Relaxed surfaces of W2GaGeSi2 (Aem2)

Miller indices refer to the conventional cell with roughly a = 9.2 Å, b = 4.6 Å, c = 8.1 Å. A slab's termination, or an adsorbate's site, needn't be the most stable one. Unless it was free, the lattice is the bulk crystal's, which may come from another functional.

A (100) slab (2 Ga, 2 Ge, 4 Si and 4 W atoms), relaxed in RPBE:
12
Lattice="4.6512 0 0 2.3256 4.0995 0 0 0 21.7281" pbc="T T F"
Ge 3.488 1.296 7.282
Ga 5.814 2.727 7.284
W 1.163 0.002 7.575
Si 1.163 1.374 9.708
Si 3.488 2.766 9.699
W 3.488 0.034 9.787
W 1.163 0.034 11.941
Si 3.488 1.374 12.02
Si 5.814 2.766 12.029
W 3.488 0.002 14.154
Ge 1.163 1.296 14.446
Ga 3.488 2.727 14.444

A (100) slab with C added as an adsorbate (1 C, 6 Ga, 6 Ge, 12 Si and 12 W atoms), relaxed in RPBE with the first 18 atoms held:
37
Lattice="6.9768 4.0995 0 -6.9768 4.0995 0 0 0 21.7281" pbc="T T F"
Ge -1.163 1.296 6.032
Ga -3.488 2.727 6.034
Ga 1.163 2.727 6.034
Ge -3.488 5.396 6.032
Ge 1.163 5.396 6.032
Ga -1.163 6.827 6.034
W -5.814 4.102 6.325
W -1.163 4.102 6.325
W 3.488 4.102 6.325
Si -1.163 2.766 8.449
Si 3.488 2.766 8.449
Si 1.163 6.865 8.449
Si 1.163 1.374 8.458
W -3.488 4.133 8.537
W 1.163 4.133 8.537
W 5.814 4.133 8.537
Si -1.163 5.473 8.458
Si 3.488 5.473 8.458
Si -1.165 1.402 10.739
Si 1.155 2.735 10.742
W -5.829 4.132 10.692
W -1.147 4.132 10.691
W 3.489 4.11 10.712
Si 1.165 5.502 10.738
Si -1.155 6.835 10.743
Si -3.488 2.78 10.816
Si -3.488 5.471 10.813
W 1.423 4.106 12.83
W 5.556 4.106 12.831
W -3.488 4.133 12.963
C 3.489 4.156 12.996
Ge 1.078 1.321 13.148
Ga -1.145 2.742 13.149
Ge -1.077 5.42 13.148
Ga 1.146 6.84 13.15
Ga 3.49 2.376 14.048
Ge 3.491 5.879 14.223

A (100) slab with O added as an adsorbate (6 Ga, 6 Ge, 1 O, 12 Si and 12 W atoms), relaxed in RPBE with the first 18 atoms held:
37
Lattice="6.9768 4.0995 0 -6.9768 4.0995 0 0 0 21.7281" pbc="T T F"
Ge -1.163 1.296 6.032
Ga -3.488 2.727 6.034
Ga 1.163 2.727 6.034
Ge -3.488 5.396 6.032
Ge 1.163 5.396 6.032
Ga -1.163 6.827 6.034
W -5.814 4.102 6.325
W -1.163 4.102 6.325
W 3.488 4.102 6.325
Si -1.163 2.766 8.449
Si 3.488 2.766 8.449
Si 1.163 6.865 8.449
Si 1.163 1.374 8.458
W -3.488 4.133 8.537
W 1.163 4.133 8.537
W 5.814 4.133 8.537
Si -1.163 5.473 8.458
Si 3.488 5.473 8.458
W -5.794 4.136 10.693
W -1.183 4.136 10.693
W 3.488 4.131 10.713
Si -1.16 1.375 10.753
Si -3.488 2.762 10.82
Si 1.155 2.759 10.76
Si -3.488 5.47 10.78
Si 1.16 5.474 10.753
Si -1.155 6.859 10.76
W 1.151 4.097 12.876
W 5.825 4.097 12.876
Ga -1.15 2.705 13.139
Ga 1.15 6.805 13.139
Ge 1.106 1.347 13.168
Ga 3.488 2.724 13.183
Ge 3.488 5.312 13.239
Ge -1.106 5.447 13.168
W -3.488 4.104 13.312
O -3.488 4.034 15.055

A (100) slab (6 Ga, 6 Ge, 12 Si and 12 W atoms), relaxed in RPBE with the first 18 atoms held:
36
Lattice="6.9768 4.0995 0 -6.9768 4.0995 0 0 0 21.7281" pbc="T T F"
Ge -1.163 1.296 6.032
Ga -3.488 2.727 6.034
Ga 1.163 2.727 6.034
Ge -3.488 5.396 6.032
Ge 1.163 5.396 6.032
Ga -1.163 6.827 6.034
W -5.814 4.102 6.325
W -1.163 4.102 6.325
W 3.488 4.102 6.325
Si -1.163 2.766 8.449
Si 3.488 2.766 8.449
Si 1.163 6.865 8.449
Si 1.163 1.374 8.458
W -3.488 4.133 8.537
W 1.163 4.133 8.537
W 5.814 4.133 8.537
Si -1.163 5.473 8.458
Si 3.488 5.473 8.458
W -5.814 4.132 10.691
W -1.163 4.132 10.691
W 3.488 4.132 10.691
Si -1.163 1.374 10.768
Si -3.488 2.764 10.775
Si 1.163 2.763 10.775
Si -3.488 5.473 10.768
Si 1.163 5.474 10.768
Si -1.163 6.863 10.775
W -3.488 4.098 12.901
W 1.163 4.098 12.901
W 5.814 4.098 12.901
Ge 1.162 1.289 13.196
Ga -1.164 2.725 13.189
Ga 3.488 2.724 13.189
Ge -1.162 5.388 13.196
Ge 3.488 5.386 13.198
Ga 1.164 6.824 13.189
